Computed properties of Cs2Sn2Br4ClI (Amm2)

This crystal was modelled from Cs2Sn2Cl5I (Amm2; itself a constructed crystal) by replacing 80% of the Cl by Br in an ordered pattern.

Method
Structure relaxed by HSE06 in our DFT code. Relaxed separately: r2SCAN (our DFT code) and the machine-learned potential SevenNet-l3i5.

Computing times, on virtual CPUs of a shared Intel Xeon server
Method | k-points | One run
HSE06 (our DFT code) | 5×3×3 | 4.5 min on 2 CPUs
HSE06 (VASP) | 3×2×2 | not given
r2SCAN (our DFT code) | 5×3×3 | 3.2 min on 1 CPU
SCAN (VASP) | 5×3×3 | not given
SevenNet-l3i5 | n/a | under 1 s on 1 CPU
One run is the wall time to compute the 10-atom cell from scratch, at fixed geometry with those k-points, plus any analysis of its bands, orbitals and charges, which differs between methods. Semilocal runs correct the energies, forces and stresses of HSE06 (VASP) for a coarse k-mesh, and a single run's time leaves them out.

Spin-orbit coupling is left out of the properties listed below, though the crystal holds I. The formation energy's elemental references include the Br2 molecule and the I2 molecule.

Structure
The crystal is orthorhombic, Amm2 (No. 38), with a = 5.910 Å, b = 11.786 Å, c = 11.790 Å. Its sites are Cl 2b (1/2, 0, 0.1760); Br 4d (0, 0.2306, 0.2227), 4e (1/2, 0.1950, 0.4585); Sn 4e (1/2, 0.2308, 0.2298); I 2b (1/2, 0, 0.7683); Cs 2a (0, 0, 0.9955), 2a (0, 0, 0.5062). Sn has 4 Br at 2.73 to 3.32, 1 Cl at 2.79 and 1 I at 3.21 Å.

Properties
Band gap (eV): HSE06 gives 1.46, r2SCAN gives 1.06
Formation energy (eV/atom): HSE06 gives −1.336, r2SCAN gives −1.453, SevenNet-l3i5 gives −1.314
Volume per atom (Å³): HSE06 gives 41.06, r2SCAN gives 40.25, SevenNet-l3i5 gives 41.12
Harmonic-mean electron mass (m_e): r2SCAN gives 0.190
Harmonic-mean hole mass (m_e): r2SCAN gives 0.13

In HSE06 the gap is direct. PBEsol in our DFT code disagrees on the band gap, giving 0.52 eV. Local-orbital LDA in the program CP2K disagrees on the band gap, giving 0.57 eV.

Stability
At 0 K, PBEsol in our DFT code finds no imaginary vibration at the zone centre, though SevenNet-l3i5 finds a vibration that is very soft or unstable.